Relaxed structures: Pm-3m SrTiO3(100) on P4/nmm WO3(001)

2 cells of SrTiO3(100) on 1 of WO3(001), with [01-1] along [100]; the film is strained by −3.9% and −3.9% in the plane and +2.8% along its normal. The learned potential PET-MAD placed the film on the substrate, for up to three pairs of terminations. DFT then relaxed up to 6 Å on each side of the interface, with the rest of the substrate held and the rest of the film rigid, and the same atoms of each slab alone.

The strained slab of Pm-3m SrTiO3(100) alone (30 O, 10 Sr and 10 Ti atoms), relaxed in r2SCAN+rVV10:
50
Lattice="5.3025 0 0 0 5.3025 0 0 0 32" pbc="T T F"
O 1.465 1.087 6.975
O 4.118 3.739 6.975
Sr 4.117 1.088 7.068
Sr 1.467 3.74 7.068
Ti 1.466 1.089 8.944
Ti 4.118 3.74 8.944
O 3.039 0.009 8.979
O 5.194 2.164 8.979
O 2.544 2.66 8.979
O 0.389 4.815 8.979
O 1.466 1.087 10.986
Sr 4.117 1.088 11.038
Sr 1.466 3.739 11.039
O 4.117 3.739 10.986
Ti 1.466 1.088 12.992
O 0.14 2.413 12.992
O 2.791 2.413 12.992
Ti 4.117 3.739 12.992
O 0.14 5.065 12.992
O 2.791 5.065 12.992
O 1.466 1.088 14.998
Sr 4.117 1.088 14.998
Sr 1.466 3.739 14.998
O 4.117 3.739 14.998
Ti 1.466 1.088 17.004
O 0.14 2.413 17.004
O 2.791 2.413 17.004
Ti 4.117 3.739 17.004
O 0.14 5.065 17.004
O 2.791 5.065 17.004
O 1.466 1.088 19.011
Sr 4.117 1.088 19.011
Sr 1.466 3.739 19.011
O 4.117 3.739 19.011
Ti 1.461 1.088 20.985
O 0.145 2.415 21.007
O 2.799 2.408 21.01
Ti 4.112 3.739 20.985
O 0.147 5.059 21.01
O 2.796 5.066 21.007
O 1.468 1.087 23.002
O 4.119 3.738 23.002
Sr 4.117 1.09 23.086
Sr 1.466 3.741 23.086
Ti 1.466 1.088 24.887
Ti 4.117 3.74 24.887
O 0.145 2.412 25.013
O 2.798 2.411 25.017
O 0.146 5.062 25.017
O 2.796 5.063 25.013

The interface (66 O, 10 Sr, 10 Ti and 12 W atoms), relaxed in r2SCAN+rVV10:
98
Lattice="5.3025 0 0 0 5.3025 0 0 0 57.6" pbc="T T F"
O 0 2.65 6.783
W 0.006 2.653 8.468
O 1.351 1.299 8.743
O 3.949 1.298 8.745
O 1.346 4.006 8.733
O 3.942 3.998 8.733
W 2.656 0.001 9.159
O 5.3 2.655 10.791
O 2.653 5.3 10.877
W 0 2.651 12.546
O 1.326 1.326 12.802
O 3.977 1.326 12.802
O 1.326 3.977 12.802
O 3.977 3.977 12.802
W 2.651 0 13.059
O 0 2.651 14.713
O 2.651 0 14.812
W 0 2.651 16.466
O 1.326 1.326 16.723
O 3.977 1.326 16.723
O 1.326 3.977 16.723
O 3.977 3.977 16.723
W 2.651 0 16.979
O 0 2.651 18.633
O 2.651 0 18.732
W 0 2.651 20.386
O 1.326 1.326 20.643
O 3.977 1.326 20.643
O 1.326 3.977 20.643
O 3.977 3.977 20.643
W 2.651 0 20.899
O 0 2.651 22.553
O 2.651 0 22.652
W 0 2.651 24.307
O 1.326 1.326 24.563
O 3.977 1.326 24.563
O 1.326 3.977 24.563
O 3.977 3.977 24.563
W 2.651 0 24.848
O 0.009 2.651 26.478
O 2.649 0 26.602
W 0.003 2.651 28.199
O 1.306 1.348 28.62
O 4.003 1.348 28.608
O 1.307 3.954 28.619
O 4.004 3.955 28.607
W 2.654 0 28.855
O 2.668 5.302 30.571
O 1.316 1.28 32.713
O 3.976 1.378 32.698
O 1.413 3.922 32.712
O 4.074 4.02 32.699
Ti 2.697 5.301 32.676
Ti 0.044 2.65 32.861
Sr 2.695 2.65 34.622
Sr 0.046 5.301 34.622
O 0.038 2.649 34.714
O 2.701 5.301 34.699
O 4.261 1.09 36.707
O 1.604 1.561 36.703
O 3.789 3.735 36.707
O 1.133 4.207 36.703
Ti 2.698 5.3 36.676
Ti 0.045 2.649 36.767
O 0.046 2.649 38.719
Sr 2.697 2.649 38.719
Sr 0.046 5.3 38.719
O 2.697 5.3 38.719
O 1.372 1.323 40.725
O 4.023 1.323 40.725
Ti 0.046 2.649 40.725
O 1.372 3.974 40.725
O 4.023 3.974 40.725
Ti 2.697 5.3 40.725
O 0.046 2.649 42.732
Sr 2.697 2.649 42.732
Sr 0.046 5.3 42.732
O 2.697 5.3 42.732
O 1.372 1.323 44.738
O 4.023 1.323 44.738
Ti 0.046 2.649 44.738
O 1.372 3.974 44.738
O 4.023 3.974 44.738
Ti 2.697 5.3 44.738
O 0.046 2.647 46.726
Sr 2.7 2.65 46.699
Sr 0.049 5.302 46.699
O 2.698 5.298 46.726
O 1.37 1.319 48.735
O 4.024 1.32 48.737
O 1.373 3.971 48.737
O 4.021 3.971 48.735
Ti 0.049 2.649 48.774
Ti 2.7 5.3 48.774
Sr 0.05 0 50.583
Sr 2.701 2.651 50.583
O 0.047 2.647 50.737
O 2.698 5.298 50.737

The strained slab of Pm-3m SrTiO3(100) alone (30 O, 10 Sr and 10 Ti atoms), relaxed in r2SCAN+rVV10:
50
Lattice="5.3025 0 0 0 5.3025 0 0 0 32" pbc="T T F"
O 4.123 1.244 6.983
O 1.472 1.401 6.991
O 3.969 3.897 6.994
O 1.318 4.05 6.984
Ti 0.064 2.648 7.109
Ti 2.715 5.3 7.109
Sr 2.717 2.649 8.888
Sr 0.065 5.299 8.885
O 0.067 2.647 9.001
O 2.717 5.3 9.001
O 1.154 1.083 11.001
O 3.806 1.558 11
Ti 0.066 2.65 11.02
O 1.629 3.735 11
O 4.279 4.209 11
Ti 2.716 5.301 11.02
O 0.065 2.648 13.01
Sr 2.716 2.648 13.01
Sr 0.065 5.299 13.01
O 2.716 5.299 13.01
O 1.391 1.323 15.016
O 4.042 1.323 15.016
Ti 0.065 2.648 15.016
O 1.391 3.974 15.016
O 4.042 3.974 15.016
Ti 2.716 5.299 15.016
O 0.065 2.648 17.023
Sr 2.716 2.648 17.023
Sr 0.065 5.299 17.023
O 2.716 5.299 17.023
O 1.391 1.323 19.029
O 4.042 1.323 19.029
Ti 0.065 2.648 19.029
O 1.391 3.974 19.029
O 4.042 3.974 19.029
Ti 2.716 5.299 19.029
O 0.065 2.647 21.017
Sr 2.719 2.65 20.99
Sr 0.068 5.301 20.99
O 2.717 5.298 21.017
O 1.389 1.319 23.026
O 4.043 1.32 23.028
O 1.392 3.971 23.028
O 4.04 3.97 23.026
Ti 0.068 2.649 23.065
Ti 2.719 5.3 23.065
Sr 2.72 2.651 24.874
Sr 0.069 5.302 24.874
O 0.066 2.646 25.028
O 2.717 5.297 25.028
